Relaxed structures: R-3c AlF3(01-12) on Fm-3m CaO(100)

1 cell of AlF3(01-12) on 2 of CaO(100), with [01-1-1] along [001]; the film is strained by +0.0% and −4.1% in the plane and +0.0% along its normal. The learned potential PET-MAD placed the film on the substrate, for up to three pairs of terminations. DFT then relaxed up to 6 Å on each side of the interface, with the rest of the substrate held and the rest of the film rigid, and the same atoms of each slab alone.

The interface (12 Al, 16 Ca, 36 F and 16 O atoms), relaxed in r2SCAN+rVV10:
80
Lattice="3.3892 3.3892 0 -3.3892 3.3892 0 0 0 53.76" pbc="T T F"
O -0.001 3.386 6.925
Ca -1.694 5.081 6.894
Ca 1.695 5.081 6.894
O -0.001 6.775 6.925
O 1.694 1.694 9.27
Ca -3.388 3.388 9.26
Ca 0.001 3.388 9.26
O 1.694 5.084 9.27
O 0 0 11.652
Ca -1.695 1.695 11.652
Ca 1.695 1.695 11.652
O 0 3.389 11.652
Ca 0 0 14.048
O -1.695 1.695 14.048
O 1.695 1.695 14.048
Ca 0 3.389 14.048
O 0 0 16.445
Ca -1.695 1.695 16.445
Ca 1.695 1.695 16.445
O 0 3.389 16.445
Ca 0 0 18.841
O -1.695 1.695 18.841
O 1.695 1.695 18.841
Ca 0 3.389 18.841
Ca -1.687 1.686 21.234
O 0.005 3.384 21.235
Ca -1.689 5.077 21.233
O 0.008 6.769 21.241
O -1.674 1.674 23.592
Ca 0.01 3.377 23.642
O -1.689 5.077 23.568
Ca 0.015 6.761 23.558
F -0.124 3.517 26.029
F -2.192 4.436 27.336
F -0.117 5.793 27.285
Al -0.436 4.033 27.591
Al -0.395 0.636 27.902
F -0.833 2.327 28.118
F 1.295 3.687 28.083
F -0.667 4.46 29.42
F 0.073 0.317 29.543
F 0.181 2.489 30.821
F 1.467 4.597 30.822
Al -0.226 0.806 31.244
Al -0.232 4.196 31.167
F -1.91 3.783 31.592
F -0.641 5.89 31.589
F -0.492 1.27 32.934
F 0.204 3.942 32.934
F -1.775 4.769 34.295
F 0.323 6.057 34.288
Al -0.076 0.978 34.663
Al -0.077 4.368 34.663
F -0.479 2.678 35.035
F 1.622 3.966 35.028
F 0.338 0.687 36.392
F -0.358 4.793 36.391
F 0.457 2.802 37.745
F 1.748 4.903 37.752
Al 0.057 1.113 38.12
Al 0.058 4.501 38.12
F -1.634 4.1 38.485
F -0.345 6.201 38.492
F -0.224 1.538 39.848
F 0.473 4.21 39.849
F -2.798 2.936 41.202
F -1.507 5.037 41.209
Al 0.196 4.63 41.541
Al 0.203 1.244 41.628
F -0.216 2.952 41.968
F 1.891 4.228 41.958
F -0.102 5.118 43.24
F 0.618 0.989 43.382
F 0.792 3.111 44.698
F -1.336 1.747 44.759
Al 0.349 4.804 44.879
Al 0.396 1.408 45.248
F -1.23 4.378 45.466
F 0.073 6.419 45.51
F 0.128 1.893 46.826

The strained slab of R-3c AlF3(01-12) alone (12 Al and 36 F atoms), relaxed in r2SCAN+rVV10:
48
Lattice="3.3892 3.3892 0 -3.3892 3.3892 0 0 0 34.56" pbc="T T F"
F -0.118 3.526 6.871
F -2.159 4.416 8.219
F -0.074 5.77 8.176
Al -0.397 4.002 8.442
Al -0.352 0.606 8.796
F 1.334 3.662 8.938
F -0.793 2.298 8.982
F -0.624 4.427 10.296
F 0.109 0.294 10.434
F 0.214 2.465 11.706
F 1.501 4.575 11.705
Al -0.2 4.174 12.044
Al -0.194 0.784 12.133
F -1.877 3.761 12.476
F -0.61 5.867 12.473
F -0.46 1.25 13.819
F 0.236 3.922 13.819
F -1.743 4.749 15.18
F 0.355 6.037 15.173
Al -0.044 0.958 15.547
Al -0.045 4.348 15.548
F -0.447 2.658 15.92
F 1.654 3.947 15.913
F 0.37 0.667 17.276
F -0.326 4.773 17.276
F 0.489 2.782 18.63
F 1.78 4.883 18.637
Al 0.089 1.093 19.005
Al 0.09 4.482 19.005
F -1.602 4.081 19.37
F -0.313 6.181 19.377
F -0.192 1.518 20.733
F 0.505 4.191 20.733
F -2.766 2.917 22.087
F -1.475 5.017 22.094
Al 0.228 4.61 22.426
Al 0.235 1.225 22.513
F 1.923 4.209 22.843
F -0.184 2.932 22.852
F -0.07 5.098 24.125
F 0.65 0.969 24.267
F -1.304 1.727 25.644
F 0.824 3.091 25.583
Al 0.381 4.784 25.764
Al 0.428 1.388 26.133
F -1.198 4.358 26.351
F 0.105 6.399 26.395
F 0.16 1.873 27.711
